Relaxed surfaces of CuAlO2 (P63/mmc)

Miller indices refer to the conventional cell with roughly a = 2.8 Å, c = 22.6 Å. A slab's termination, or an adsorbate's site, needn't be the most stable one. Unless it was free, the lattice is the bulk crystal's, which may come from another functional.

A (10-10) slab (20 Al, 20 Cu and 40 O atoms), relaxed in r2SCAN:
80
Lattice="2.8449 0 0 0 22.5903 0 0 0 27.2802" pbc="T T F"
O 1.422 3.788 7.087
Cu 1.422 5.648 7.074
O 1.422 7.507 7.087
Al 0 3.036 7.907
Al 0 8.259 7.907
O 1.422 1.879 8.616
O 1.422 9.416 8.616
Cu 1.422 0.008 8.726
Cu 1.422 11.287 8.726
O 1.422 13.146 8.742
O 1.422 20.74 8.742
O 0 3.79 9.59
Cu 0 5.648 9.586
O 0 7.505 9.59
Al 0 13.906 9.561
Al 0 19.979 9.561
Al 1.422 2.797 10.346
Al 1.422 8.498 10.346
O 1.422 15.067 10.259
O 1.422 18.818 10.259
Cu 1.422 16.943 10.372
Cu 0 0.006 11.202
O 0 1.854 11.166
O 0 9.441 11.166
Cu 0 11.289 11.202
O 0 13.149 11.235
O 0 20.736 11.235
O 1.422 3.781 12.003
Cu 1.422 5.648 11.988
O 1.422 7.514 12.003
Al 1.422 14.142 11.999
Al 1.422 19.744 11.999
Al 0 2.827 12.815
Al 0 8.469 12.815
O 0 15.092 12.803
Cu 0 16.943 12.807
O 0 18.793 12.803
Cu 1.422 0 13.64
O 1.422 1.869 13.637
O 1.422 9.426 13.637
Cu 1.422 11.295 13.64
O 1.422 13.165 13.643
O 1.422 20.721 13.643
O 0 3.797 14.477
Cu 0 5.648 14.473
O 0 7.498 14.477
Al 0 14.122 14.465
Al 0 19.764 14.465
Al 1.422 2.847 15.281
Al 1.422 8.449 15.281
O 1.422 15.076 15.277
Cu 1.422 16.943 15.292
O 1.422 18.809 15.277
O 0 1.854 16.045
O 0 9.441 16.045
Cu 0 11.301 16.079
O 0 13.15 16.115
O 0 20.736 16.115
Cu 0 22.585 16.079
Cu 1.422 5.648 16.908
Al 1.422 14.092 16.934
Al 1.422 19.793 16.934
O 1.422 3.772 17.021
O 1.422 7.523 17.021
Al 0 2.611 17.719
Al 0 8.684 17.719
O 0 15.085 17.69
Cu 0 16.943 17.694
O 0 18.8 17.69
O 1.422 1.851 18.539
O 1.422 9.445 18.539
Cu 1.422 11.303 18.554
Cu 1.422 22.582 18.554
O 1.422 13.174 18.664
O 1.422 20.711 18.664
Al 0 14.331 19.373
Al 0 19.554 19.373
O 1.422 15.084 20.193
Cu 1.422 16.943 20.206
O 1.422 18.802 20.193
